Relaxed surfaces of SnSb2Zn2 (Cmcm)

Miller indices refer to the conventional cell with roughly a = 4.5 Å, b = 28.6 Å, c = 4.5 Å. A slab's termination, or an adsorbate's site, needn't be the most stable one. Unless it was free, the lattice is the bulk crystal's, which may come from another functional.

A (010) slab (8 Sb, 4 Sn and 8 Zn atoms), relaxed in r2SCAN+rVV10 with the first 8 atoms held:
20
Lattice="6.3278 0 0 0.1925 6.3248 0 0 0 28.2959" pbc="T T F"
Sb 2.445 2.372 11.835
Sb 5.705 5.534 11.835
Zn 3.979 0.791 13.351
Zn 0.911 3.953 13.351
Sb 5.609 2.372 14.664
Sb 2.541 5.534 14.664
Sn 0.815 0.791 16.426
Sn 4.075 3.953 16.426
Zn 0.772 0.835 8.305
Sb 5.355 2.633 8.266
Sb 2.706 5.364 8.572
Zn 4.43 0.53 9.703
Zn 1.158 3.494 9.703
Zn 4.554 3.459 10.703
Zn 1.445 0.141 10.83
Sn 2.434 2.385 18.093
Sn 5.692 5.546 18.093
Sb 3.781 0.624 19.905
Sb 1.083 4.145 19.905
Zn 5.595 2.386 19.969

A (010) slab (4 Sb, 2 Sn and 4 Zn atoms), relaxed in r2SCAN+rVV10 with the first 4 atoms held:
10
Lattice="4.4058 0 0 0 4.5419 0 0 0 27.8379" pbc="T T F"
Sb 2.203 1.135 11.33
Sn 0 1.135 13.091
Sn 0 3.406 14.746
Sb 2.203 3.406 16.508
Zn 0 1.135 7.517
Sb 0 3.406 8.499
Zn 2.203 3.406 9.972
Zn 2.203 1.135 17.866
Sb 0 1.135 19.339
Zn 0 3.406 20.321

A (130) slab (12 Sb, 6 Sn and 12 Zn atoms), relaxed in r2SCAN+rVV10 with the first 10 atoms held:
30
Lattice="4.5419 0 0 0 15.4958 0 0 0 25.579" pbc="T T F"
Sn 1.135 2.627 11.15
Zn 1.135 12.905 11.125
Sb 3.406 14.093 11.685
Zn 3.406 9.364 11.891
Sb 1.135 10.595 12.471
Sb 3.406 6.78 13.108
Zn 1.135 8.011 13.688
Sb 1.135 3.281 13.894
Sn 3.406 14.747 14.429
Zn 3.406 4.469 14.454
Sn 1.135 3.238 7.185
Sb 3.406 1.161 7.689
Zn 1.135 15.08 7.889
Zn 3.406 11.293 8.445
Sb 1.135 12.556 8.459
Sb 3.406 8.632 8.995
Sb 1.135 4.95 9.599
Zn 1.135 9.313 10.082
Zn 3.406 6.163 10.391
Sn 3.406 1.139 10.521
Sn 1.135 0.74 15.058
Zn 1.135 11.212 15.188
Zn 3.406 8.062 15.497
Sb 3.406 12.425 15.98
Sb 1.135 8.743 16.584
Sb 3.406 4.819 17.12
Zn 1.135 6.082 17.134
Zn 3.406 2.295 17.69
Sb 1.135 0.718 17.89
Sn 3.406 14.137 18.394

A (041) slab (12 Sb, 6 Sn and 12 Zn atoms), relaxed in r2SCAN+rVV10 with the first 10 atoms held:
30
Lattice="4.4058 0 0 -2.2029 16.7022 0 0 0 24.0577" pbc="T T F"
Zn 2.203 1.75 10.951
Zn 0 5.399 11.293
Sn 2.203 9.215 11.526
Sb 0 13.317 11.574
Sb 0 0.224 11.94
Sb 2.203 4.127 12.117
Sb 0 7.736 12.484
Sn 2.203 11.838 12.532
Zn 0 15.654 12.765
Zn 0 2.601 13.106
Sn 2.203 6.818 7.331
Sb 0 10.814 7.575
Sb 2.203 14.386 7.793
Zn 0 15.839 7.839
Sb 2.203 1.711 8.299
Zn 0 3.083 8.253
Sb 0 5.616 8.688
Sn 2.203 9.422 8.655
Zn 0 13.005 8.978
Zn 2.203 16.488 9.402
Zn 2.203 4.565 14.656
Zn 0 8.048 15.08
Sn 2.203 11.632 15.403
Sb 0 15.437 15.37
Zn 2.203 1.268 15.804
Sb 0 2.64 15.759
Zn 0 5.214 16.219
Sb 2.203 6.667 16.265
Sb 0 10.239 16.483
Sn 2.203 14.235 16.727

A (110) slab (12 Sb, 6 Sn and 12 Zn atoms), relaxed in r2SCAN+rVV10 with the first 12 atoms held:
30
Lattice="4.5419 0 0 0 14.188 0 0 0 27.0802" pbc="T T F"
Sn 3.406 13.371 11.235
Sn 1.135 0.817 11.492
Sb 3.406 5.353 12.205
Zn 1.135 6.697 12.416
Zn 1.135 9.991 12.934
Sb 3.406 11.288 13.138
Sb 1.135 2.216 13.942
Zn 3.406 3.513 14.146
Zn 3.406 6.807 14.664
Sb 1.135 8.151 14.875
Sn 3.406 12.686 15.588
Sn 1.135 0.133 15.845
Sn 1.135 0.463 7.479
Sb 3.406 5.878 7.756
Zn 1.135 6.898 8.505
Sb 3.406 12.744 8.471
Zn 1.135 11.355 9.083
Sb 1.135 2.639 9.406
Zn 3.406 4.079 9.74
Zn 3.406 7.847 9.659
Sb 1.135 9.085 10.386
Sb 3.406 4.419 16.694
Zn 1.135 9.425 17.34
Zn 1.135 5.657 17.422
Sb 3.406 10.864 17.674
Zn 3.406 2.149 17.997
Sb 1.135 0.76 18.609
Zn 3.406 6.606 18.575
Sb 1.135 7.626 19.324
Sn 3.406 13.041 19.602

A (061) slab (16 Sb, 8 Sn and 16 Zn atoms), relaxed in r2SCAN+rVV10 with the first 14 atoms held:
40
Lattice="4.4058 0 0 -2.2029 19.5476 0 0 0 27.7813" pbc="T T F"
Sb 2.203 19.034 11.625
Sb 0 15.422 11.969
Sb 2.203 11.56 12.556
Sb 0 7.949 12.9
Zn 2.203 14.119 13.236
Zn 0 10.473 13.613
Sn 2.203 3.916 13.653
Sn 2.203 6.685 14.128
Zn 0 0.128 14.169
Zn 0 16.03 14.545
Sb 0 2.653 14.881
Sb 0 18.588 15.225
Sb 2.203 14.726 15.813
Sb 0 11.115 16.157
Sn 0 18.126 7.697
Sb 2.203 16.363 8.313
Zn 2.203 13.768 8.358
Zn 0 9.752 8.686
Sb 0 12.395 8.665
Sb 2.203 8.304 8.991
Sb 0 4.6 9.453
Sn 2.203 0.503 10.162
Zn 2.203 10.65 10.16
Zn 0 7.041 10.424
Sn 2.203 3.392 10.781
Zn 2.203 16.524 10.924
Zn 0 12.859 11.278
Zn 2.203 17.289 16.503
Zn 0 13.625 16.857
Sn 2.203 7.209 17.001
Zn 0 3.56 17.357
Sn 2.203 10.098 17.619
Zn 0 19.499 17.621
Sb 0 6.001 18.328
Sb 2.203 2.298 18.791
Zn 0 0.849 19.095
Sb 2.203 17.754 19.116
Zn 0 16.381 19.423
Sb 0 13.785 19.468
Sn 2.203 12.023 20.084

A (150) slab (12 Sb, 6 Sn and 12 Zn atoms), relaxed in r2SCAN+rVV10 with the first 10 atoms held:
30
Lattice="4.5419 0 0 0 17.826 0 0 0 22.6573" pbc="T T F"
Zn 3.406 9.774 10.604
Zn 1.135 13.396 10.649
Sn 3.406 17.175 10.817
Sb 1.135 3.397 11.196
Sb 3.406 6.983 11.213
Sb 1.135 10.843 11.445
Sb 3.406 14.429 11.461
Sn 1.135 0.651 11.84
Zn 3.406 4.43 12.008
Zn 1.135 8.052 12.053
Sn 3.406 2.318 6.867
Sb 1.135 6.088 7.739
Zn 3.406 12.393 7.673
Zn 1.135 16.24 7.8
Sb 3.406 9.691 7.865
Sb 1.135 13.649 7.94
Sb 3.406 17.491 7.991
Sn 1.135 3.362 8.366
Zn 3.406 7.025 8.521
Zn 1.135 10.88 8.625
Zn 3.406 6.946 14.032
Zn 1.135 10.801 14.137
Sn 3.406 14.464 14.292
Sb 1.135 0.335 14.667
Sb 3.406 4.177 14.717
Sb 1.135 8.135 14.793
Zn 3.406 1.586 14.858
Sb 3.406 11.738 14.919
Zn 1.135 5.433 14.985
Sn 1.135 15.508 15.79
